Relaxed structures from a DFT study of these cases, among others:
- the reaction La(CH3)2* + F* + CH4(g) → La(CH3)3* + HF(g) at a top La atom (originally bonded to 9 F) on LaF3(0001)
- a top La atom (originally bonded to 9 F) carrying 2 CH3 (the surface has 2 F fewer) on LaF3(0001)
- the reaction La(CH3)3* → La vacancy + La(CH3)3(g) at a top La atom (originally bonded to 9 F) on LaF3(0001)
- the reaction La* + 3 F* → La vacancy + LaF3(g) at a top La atom (originally bonded to 9 F) on LaF3(0001)
- the reaction La* + 3 F* + 3 CH4(g) → La vacancy + La(CH3)3(g) + 3 HF(g) at a top La atom (originally bonded to 9 F) on LaF3(0001)
- a top La atom (originally bonded to 9 F) carrying 3 CH3 (the surface has 3 F fewer) on LaF3(0001)
- the etch reaction LaF3(s) + 3 CH4(g) → La(CH3)3(g) + 3 HF(g) of bulk LaF3 (P-3c1)
- the reaction La* + 3 F* + 3 Al(CH3)3(g) → La vacancy + La(CH3)3(g) + 3 AlF(CH3)2(g) at a top La atom (originally bonded to 9 F) on LaF3(0001)

They can include metastable forms and reference structures, such as a clean host or a free molecule. Learned potentials proposed many of the starting structures, and made any amorphous part.

A slab (C3F78H9La27), relaxed in r2SCAN+rVV10 with the first 24 atoms held:
117
Lattice="12.3864 0 0 6.1932 10.727 0 0 0 30" pbc="T T F"
F 9.851 0.834 6.003
F 6.738 0.966 6.004
F 1.99 1.778 6.003
F 3.66 4.408 6.004
F 12.938 4.535 6
F 8.18 5.353 6.004
F 9.845 7.982 6
F 6.738 8.114 6.003
F 14.376 8.937 6
F 10.323 3.577 6.57
F 16.513 7.152 6.57
F 10.322 10.725 6.57
F 0 0 7.025
F 6.193 3.575 7.03
F 12.386 7.151 7.018
La 8.314 2.275 7.205
La 4.007 2.389 7.205
La 12.455 2.486 7.204
La 14.505 5.848 7.205
La 10.198 5.968 7.205
La 6.259 6.062 7.205
La 8.312 9.424 7.204
La 16.392 9.543 7.204
La 12.455 9.638 7.205
F 8.255 0.009 8.001
F 2.073 3.572 7.999
F 8.25 7.144 7.999
F 2.266 0.895 8.436
F 5.829 1.163 8.423
F 10.477 1.527 8.425
F 8.47 4.466 8.417
F 12.036 4.759 8.412
F 4.286 5.098 8.422
F 14.63 8.047 8.394
F 5.833 8.312 8.416
F 10.49 8.643 8.396
F 8.116 2.157 9.619
F 12.683 2.467 9.601
F 3.997 2.626 9.623
F 14.354 5.693 9.6
F 6.469 5.951 9.619
F 10.137 6.169 9.61
F 8.177 9.227 9.598
F 12.659 9.586 9.61
F 16.298 9.76 9.589
F 16.516 7.176 10.425
F 10.3 10.711 10.426
F 10.351 3.565 10.478
F 6.199 10.723 10.554
F 12.393 7.155 10.656
La 10.296 1.187 10.844
La 12.417 4.74 10.831
La 4.092 4.807 10.849
La 8.302 4.771 10.842
La 6.215 8.31 10.827
La 10.286 8.34 10.814
La 14.474 8.382 10.805
La 6.172 1.146 10.854
La 2.08 1.233 10.852
F 6.18 3.574 10.898
F 8.244 0.03 11.261
F 2.097 3.572 11.25
F 8.24 7.127 11.258
F 16.753 9.418 12.036
F 4.24 2.056 12.099
F 12.204 2.215 12.066
F 8.391 2.629 12.091
F 10.545 5.767 12.084
F 5.865 5.968 12.096
F 14.552 6.227 12.054
F 12.088 9.495 12.089
F 8.263 9.851 12.061
F 14.408 8.881 13.145
F 12.976 4.484 13.202
F 9.85 8.051 13.158
F 10.129 0.973 13.292
F 6.503 1.166 13.346
F 3.857 4.43 13.332
F 8.101 5.114 13.272
F 6.494 8.296 13.275
F 1.989 1.487 13.458
F 10.373 3.661 13.659
F 16.434 7.181 13.667
F 10.382 10.607 13.805
F 12.423 7.12 14.04
La 16.459 9.457 14.426
La 4.144 2.156 14.52
La 8.411 2.476 14.475
La 12.317 2.523 14.476
La 14.519 5.898 14.473
La 10.226 6.007 14.49
La 6.067 6.086 14.484
La 8.348 9.522 14.452
La 12.469 9.561 14.496
F 12.371 0.021 14.611
F 6.183 3.596 14.715
F 8.352 0.062 15.097
F 8.151 7.185 15.167
F 11.965 4.809 15.534
F 14.539 8.076 15.532
F 10.613 8.422 15.541
F 10.422 1.917 15.716
F 8.773 4.465 15.69
F 4.178 5.528 15.722
F 5.548 8.151 15.689
C 2.084 3.538 16.108
C 2.66 0.426 16.397
C 5.792 0.953 16.35
H 1.584 0.348 16.645
H 6.837 1.2 16.593
H 13.848 2.798 16.641
H 3.065 3.393 16.591
H 14.138 4.468 16.6
H 9.317 10.228 16.79
H 5.598 0.03 16.928
H 5.223 1.692 16.945
H 3.025 1.189 17.09

A slab (C3F78H9La27), relaxed in r2SCAN+rVV10 with the first 24 atoms held:
117
Lattice="12.3864 0 0 6.1932 10.727 0 0 0 30" pbc="T T F"
F 9.851 0.834 6.003
F 6.738 0.966 6.004
F 1.99 1.778 6.003
F 3.66 4.408 6.004
F 12.938 4.535 6
F 8.18 5.353 6.004
F 9.845 7.982 6
F 6.738 8.114 6.003
F 14.376 8.937 6
F 10.323 3.577 6.57
F 16.513 7.152 6.57
F 10.322 10.725 6.57
F 0 0 7.025
F 6.193 3.575 7.03
F 12.386 7.151 7.018
La 8.314 2.275 7.205
La 4.007 2.389 7.205
La 12.455 2.486 7.204
La 14.505 5.848 7.205
La 10.198 5.968 7.205
La 6.259 6.062 7.205
La 8.312 9.424 7.204
La 16.392 9.543 7.204
La 12.455 9.638 7.205
F 8.256 0.003 8
F 2.068 3.573 7.996
F 8.254 7.148 8
F 2.263 0.892 8.432
F 5.832 1.17 8.422
F 10.481 1.522 8.42
F 8.464 4.465 8.415
F 12.029 4.75 8.42
F 4.288 5.093 8.421
F 14.64 8.045 8.402
F 5.832 8.317 8.413
F 10.486 8.653 8.401
F 8.137 2.128 9.614
F 12.682 2.438 9.605
F 3.963 2.625 9.616
F 14.342 5.684 9.601
F 6.479 5.978 9.61
F 10.139 6.181 9.611
F 8.154 9.249 9.605
F 12.671 9.58 9.611
F 16.323 9.77 9.596
F 16.516 7.158 10.412
F 10.315 10.724 10.408
F 10.334 3.572 10.456
F 12.394 7.156 10.711
F 6.198 10.724 10.69
La 10.288 1.201 10.842
F 6.182 3.573 10.805
La 12.407 4.729 10.845
La 4.085 4.791 10.845
La 8.295 4.786 10.835
La 6.204 8.299 10.827
La 10.282 8.355 10.819
La 14.485 8.378 10.816
La 6.188 1.148 10.851
La 2.094 1.23 10.854
F 8.251 0.012 11.293
F 2.077 3.572 11.285
F 8.25 7.144 11.268
F 14.562 6.216 12.047
F 16.703 9.351 12.045
F 4.259 2.092 12.086
F 12.161 2.307 12.067
F 8.35 2.632 12.08
F 10.544 5.753 12.086
F 5.888 5.93 12.08
F 12.087 9.508 12.085
F 8.357 9.846 12.072
F 8.128 5.161 13.238
F 9.962 8.052 13.19
F 14.356 8.747 13.201
F 10.116 0.944 13.268
F 6.515 1.136 13.319
F 3.823 4.429 13.306
F 12.885 4.588 13.276
F 6.55 8.294 13.25
F 1.965 1.531 13.424
F 10.309 3.624 13.645
F 16.513 7.164 13.638
F 10.365 10.677 13.779
F 12.422 7.114 14.364
La 16.472 9.438 14.44
La 4.099 2.217 14.517
La 8.372 2.421 14.473
La 12.282 2.524 14.479
La 10.222 5.939 14.485
La 14.593 5.95 14.457
La 6.139 6.082 14.479
La 8.379 9.529 14.468
La 12.402 9.597 14.481
F 12.381 0.019 14.596
F 6.172 3.589 14.599
F 8.314 0.01 15.079
F 8.209 7.183 15.167
F 8.649 4.455 15.65
F 11.747 4.623 15.647
F 14.797 8.032 15.605
F 10.527 8.622 15.583
F 10.38 1.84 15.693
F 4.251 5.47 15.69
F 5.626 8.153 15.666
C 14.42 3.611 16.088
C 5.801 1.028 16.328
C 2.632 0.521 16.381
H 14.029 4.537 16.546
H 1.552 0.466 16.616
H 6.846 1.262 16.587
H 13.819 2.861 16.629
H 3.012 3.521 16.589
H 9.27 10.33 16.806
H 5.594 0.112 16.913
H 5.238 1.778 16.914
H 3.001 1.295 17.061

A slab (C3F78H9La27), relaxed in r2SCAN+rVV10 with the first 24 atoms held:
117
Lattice="12.3864 0 0 6.1932 10.727 0 0 0 30" pbc="T T F"
F 9.851 0.834 6.003
F 6.738 0.966 6.004
F 1.99 1.778 6.003
F 3.66 4.408 6.004
F 12.938 4.535 6
F 8.18 5.353 6.004
F 9.845 7.982 6
F 6.738 8.114 6.003
F 14.376 8.937 6
F 10.323 3.577 6.57
F 16.513 7.152 6.57
F 10.322 10.725 6.57
F 0 0 7.025
F 6.193 3.575 7.03
F 12.386 7.151 7.018
La 8.314 2.275 7.205
La 4.007 2.389 7.205
La 12.455 2.486 7.204
La 14.505 5.848 7.205
La 10.198 5.968 7.205
La 6.259 6.062 7.205
La 8.312 9.424 7.204
La 16.392 9.543 7.204
La 12.455 9.638 7.205
F 8.255 0.005 7.999
F 2.07 3.573 7.996
F 8.253 7.147 7.999
F 2.262 0.892 8.433
F 5.83 1.17 8.423
F 10.481 1.524 8.422
F 8.466 4.463 8.416
F 12.031 4.755 8.416
F 4.288 5.095 8.422
F 14.635 8.046 8.398
F 5.832 8.318 8.415
F 10.49 8.648 8.399
F 8.133 2.133 9.617
F 12.683 2.455 9.604
F 3.968 2.624 9.619
F 14.35 5.686 9.601
F 6.476 5.972 9.612
F 10.136 6.172 9.612
F 8.167 9.238 9.601
F 12.667 9.588 9.612
F 16.307 9.765 9.594
F 16.517 7.167 10.423
F 10.31 10.718 10.422
F 10.339 3.569 10.474
F 6.198 10.726 10.617
F 12.395 7.156 10.673
La 10.291 1.193 10.842
F 6.18 3.572 10.823
La 12.411 4.735 10.839
La 4.088 4.796 10.848
La 8.295 4.781 10.84
La 6.211 8.305 10.827
La 10.284 8.346 10.817
La 14.48 8.38 10.81
La 6.183 1.147 10.855
La 2.088 1.234 10.851
F 8.249 0.019 11.285
F 2.084 3.573 11.276
F 8.246 7.137 11.26
F 16.733 9.386 12.043
F 4.256 2.082 12.092
F 12.178 2.262 12.067
F 8.355 2.636 12.086
F 10.556 5.766 12.088
F 5.879 5.937 12.085
F 14.553 6.225 12.052
F 12.086 9.49 12.09
F 8.308 9.853 12.068
F 12.929 4.539 13.244
F 9.897 8.049 13.172
F 14.383 8.815 13.174
F 10.115 0.958 13.28
F 6.511 1.141 13.332
F 3.836 4.43 13.318
F 8.121 5.153 13.25
F 6.531 8.286 13.26
F 1.977 1.516 13.441
F 10.332 3.642 13.65
F 16.479 7.172 13.649
F 10.375 10.645 13.791
F 12.424 7.114 14.214
La 16.462 9.448 14.436
La 4.117 2.188 14.52
La 8.389 2.444 14.476
La 12.296 2.526 14.476
La 14.566 5.925 14.464
La 10.22 5.973 14.491
La 6.11 6.085 14.483
La 8.366 9.524 14.462
La 12.436 9.581 14.489
F 12.377 0.019 14.6
F 6.176 3.593 14.646
F 8.329 0.036 15.096
F 8.179 7.185 15.178
F 11.834 4.7 15.602
F 14.681 8.054 15.569
F 10.564 8.526 15.557
F 10.397 1.877 15.705
F 8.697 4.461 15.666
F 4.223 5.498 15.707
F 5.588 8.154 15.676
C 14.445 3.578 16.099
C 5.8 1.001 16.339
C 2.651 0.476 16.389
H 1.573 0.403 16.627
H 6.842 1.259 16.587
H 13.835 2.83 16.633
H 3.038 3.464 16.593
H 14.077 4.505 16.572
H 9.303 10.282 16.795
H 5.618 0.08 16.924
H 5.223 1.736 16.93
H 3.012 1.244 17.079

A slab (C3F78H9La27), relaxed in r2SCAN+rVV10 with the first 24 atoms held:
117
Lattice="12.3864 0 0 6.1932 10.727 0 0 0 30" pbc="T T F"
F 9.851 0.834 6.003
F 6.738 0.966 6.004
F 1.99 1.778 6.003
F 3.66 4.408 6.004
F 12.938 4.535 6
F 8.18 5.353 6.004
F 9.845 7.982 6
F 6.738 8.114 6.003
F 14.376 8.937 6
F 10.323 3.577 6.57
F 16.513 7.152 6.57
F 10.322 10.725 6.57
F 0 0 7.025
F 6.193 3.575 7.03
F 12.386 7.151 7.018
La 8.314 2.275 7.205
La 4.007 2.389 7.205
La 12.455 2.486 7.204
La 14.505 5.848 7.205
La 10.198 5.968 7.205
La 6.259 6.062 7.205
La 8.312 9.424 7.204
La 16.392 9.543 7.204
La 12.455 9.638 7.205
F 8.255 0.006 7.998
F 2.07 3.572 7.995
F 8.252 7.146 7.998
F 2.262 0.892 8.434
F 5.829 1.17 8.424
F 10.482 1.525 8.423
F 8.464 4.463 8.417
F 12.032 4.758 8.416
F 4.29 5.094 8.422
F 14.633 8.044 8.398
F 5.832 8.318 8.415
F 10.492 8.647 8.399
F 8.133 2.136 9.618
F 12.684 2.461 9.604
F 3.969 2.623 9.62
F 14.355 5.683 9.601
F 6.475 5.972 9.614
F 10.131 6.17 9.611
F 8.172 9.234 9.6
F 12.668 9.593 9.612
F 16.302 9.763 9.593
F 16.517 7.169 10.429
F 10.309 10.715 10.429
F 10.341 3.569 10.481
F 6.198 10.726 10.593
F 12.395 7.156 10.653
La 10.293 1.192 10.842
F 6.179 3.572 10.829
La 12.414 4.737 10.838
La 4.087 4.797 10.848
La 8.294 4.781 10.841
La 6.212 8.308 10.826
La 10.285 8.341 10.817
La 14.477 8.382 10.808
La 6.183 1.146 10.855
La 2.087 1.234 10.85
F 8.249 0.023 11.281
F 2.087 3.571 11.274
F 8.243 7.136 11.262
F 16.742 9.397 12.041
F 4.254 2.076 12.095
F 12.187 2.248 12.066
F 8.357 2.636 12.089
F 10.56 5.775 12.086
F 5.878 5.939 12.089
F 14.546 6.227 12.052
F 12.091 9.482 12.09
F 8.29 9.852 12.065
F 12.943 4.521 13.234
F 9.88 8.052 13.167
F 14.394 8.836 13.164
F 10.121 0.966 13.284
F 6.511 1.141 13.335
F 3.837 4.429 13.321
F 8.12 5.151 13.256
F 6.517 8.29 13.266
F 1.981 1.501 13.448
F 10.34 3.65 13.651
F 16.466 7.17 13.653
F 10.38 10.631 13.795
F 12.426 7.114 14.159
La 16.462 9.447 14.431
La 4.126 2.177 14.519
La 8.395 2.453 14.476
La 12.298 2.526 14.475
La 14.555 5.914 14.466
La 10.22 5.988 14.492
La 6.101 6.085 14.483
La 8.361 9.527 14.457
La 12.45 9.573 14.492
F 12.374 0.02 14.61
F 6.178 3.592 14.658
F 8.34 0.043 15.097
F 8.169 7.191 15.177
F 11.866 4.731 15.584
F 14.638 8.06 15.556
F 10.582 8.486 15.551
F 10.401 1.895 15.711
F 8.71 4.465 15.672
F 4.214 5.499 15.711
F 5.571 8.148 15.682
C 2.063 3.563 16.099
C 5.801 0.987 16.341
C 2.662 0.458 16.391
H 1.585 0.381 16.633
H 6.849 1.222 16.587
H 13.842 2.811 16.633
H 3.043 3.449 16.591
H 14.081 4.487 16.576
H 9.317 10.262 16.79
H 5.598 0.069 16.923
H 5.24 1.735 16.931
H 3.024 1.224 17.083
